Relaxed crystal structures

ScHf4TaSi4 (P4/mnc), relaxed in r2SCAN:
{"group": "P4/mnc", "cell": {"a": 6.906, "c": 7.38}, "sites": [["Sc", "2a", 0, 0, 0], ["Ta", "2b", 0, 0, 0.5], ["Hf", "8g", 0.1734, 0.6734, 0.25], ["Si", "8h", 0.3782, 0.8724, 0]]}

Hf2Zr2TiSi4 (P41212), relaxed in r2SCAN:
{"group": "P4_12_12", "cell": {"a": 7.007, "c": 12.78}, "sites": [["Zr", "8b", 0.9985, 0.3488, 0.2158], ["Hf", "8b", 0.1461, 0.9978, 0.3759], ["Ti", "4a", 0.1756, 0.1756, 0], ["Si", "8b", 0.2982, 0.0495, 0.185], ["Si", "8b", 0.3535, 0.2976, 0.3211]]}

HfZrSi (P4/mbm), relaxed in r2SCAN:
{"group": "P4/mbm", "cell": {"a": 6.592, "c": 5.234}, "sites": [["Hf", "4g", 0.158, 0.658, 0], ["Zr", "4h", 0.3439, 0.8439, 0.5], ["Si", "4e", 0, 0, 0.2483]]}

Hf3ZrSi2 (Fmm2), relaxed in r2SCAN:
{"group": "Fmm2", "cell": {"a": 9.322, "b": 5.199, "c": 9.283}, "sites": [["Zr", "4a", 0, 0, 0.157], ["Hf", "4a", 0, 0, 0.8439], ["Hf", "8d", 0.3428, 0, 0.0004], ["Si", "8b", 0.25, 0.25, 0.2508]]}

HfZrGe (P4/mbm), relaxed in r2SCAN:
{"group": "P4/mbm", "cell": {"a": 6.634, "c": 5.348}, "sites": [["Hf", "4g", 0.1564, 0.6564, 0], ["Zr", "4h", 0.3449, 0.8449, 0.5], ["Ge", "4e", 0, 0, 0.2488]]}

Hf3ZrSi2 (P-62m), relaxed in r2SCAN:
{"group": "P-62m", "cell": {"a": 7.284, "c": 7.475}, "sites": [["Zr", "3f", 0.5945, 0, 0], ["Hf", "3g", 0.5957, 0, 0.5], ["Hf", "6i", 0.2548, 0, 0.2506], ["Si", "1a", 0, 0, 0], ["Si", "1b", 0, 0, 0.5], ["Si", "4h", "1/3", "2/3", 0.2531]]}

Hf3ZrSi2 (Cmmm), relaxed in r2SCAN:
{"group": "Cmmm", "cell": {"a": 9.278, "b": 9.321, "c": 5.201}, "sites": [["Zr", "4g", 0.1561, 0, 0], ["Hf", "4i", 0, 0.3434, 0], ["Hf", "4h", 0.3432, 0, 0.5], ["Hf", "4j", 0, 0.1579, 0.5], ["Si", "8m", 0.25, 0.25, 0.2508]]}
